Relaxed crystal structures

InGa7N8 (Cm), relaxed in r2SCAN+rVV10:
{"group": "Cm", "cell": {"a": 10.487, "b": 6.44, "c": 7.652, "beta": 133.15}, "sites": [["In", "2a", 0, 0, 0], ["Ga", "2a", 0.0865, 0, 0.6668], ["Ga", "2a", 0.501, 0, 0.0055], ["Ga", "2a", 0.578, 0, 0.6666], ["Ga", "4b", 0.2498, 0.2524, 0.5027], ["Ga", "4b", 0.3362, 0.2497, 0.1731], ["N", "2a", 0.2019, 0, 0.0009], ["N", "2a", 0.2747, 0, 0.6687], ["N", "2a", 0.6899, 0, 0.0041], ["N", "2a", 0.7542, 0, 0.649], ["N", "4b", 0.0245, 0.2636, 0.1809], ["N", "4b", 0.4376, 0.2522, 0.5039]]}

CuIn3Sb2Te2 (Cm), relaxed in r2SCAN+rVV10:
{"group": "Cm", "cell": {"a": 14.934, "b": 4.513, "c": 7.808, "beta": 100.12}, "sites": [["Cu", "2a", 0, 0, 0], ["In", "2a", 0.7467, 0, 0.2284], ["In", "2a", 0.4942, 0, 0.4767], ["In", "2a", 0.2528, 0, 0.7582], ["Te", "2a", 0.5537, 0, 0.1517], ["Sb", "2a", 0.3037, 0, 0.4295], ["Te", "2a", 0.0564, 0, 0.6977], ["Sb", "2a", 0.8267, 0, 0.9348]]}

HgIn4Te3 (P-43m), relaxed in r2SCAN+rVV10:
{"group": "P-43m", "cell": {"a": 6.689}, "sites": [["Hg", "1a", 0, 0, 0], ["In", "4e", 0.231, 0.231, 0.231], ["Te", "3c", 0, 0.5, 0.5]]}
